Relaxed crystal structures

Co4Al20C (P-42m), no spin, relaxed in r2SCAN:
{"group": "P-42m", "cell": {"a": 6.273, "c": 9.623}, "sites": [["Co", "2e", 0.5, 0, 0], ["Co", "2f", 0.5, 0, 0.5], ["Al", "4m", 0, 0.5, 0.2535], ["Al", "4n", 0.1542, 0.1542, 0.3971], ["Al", "4n", 0.1772, 0.1772, 0.1134], ["Al", "4n", 0.341, 0.341, 0.6013], ["Al", "4n", 0.3485, 0.3485, 0.8918], ["C", "1a", 0, 0, 0]]}

Al32C (P-43m), no spin, relaxed in r2SCAN:
{"group": "P-43m", "cell": {"a": 8.065}, "sites": [["C", "1a", 0, 0, 0], ["Al", "4e", 0.1372, 0.1372, 0.1372], ["Al", "4e", 0.6241, 0.6241, 0.6241], ["Al", "12i", 0.3762, 0.3762, 0.1243], ["Al", "12i", 0.1271, 0.1271, 0.6221]]}

Co4Al20O (P-42m), no spin, relaxed in r2SCAN:
{"group": "P-42m", "cell": {"a": 6.312, "c": 9.453}, "sites": [["Co", "2e", 0.5, 0, 0], ["Co", "2f", 0.5, 0, 0.5], ["Al", "4m", 0, 0.5, 0.2508], ["Al", "4n", 0.1536, 0.1536, 0.3939], ["Al", "4n", 0.1763, 0.1763, 0.1043], ["Al", "4n", 0.3406, 0.3406, 0.6003], ["Al", "4n", 0.3479, 0.3479, 0.8906], ["O", "1a", 0, 0, 0]]}
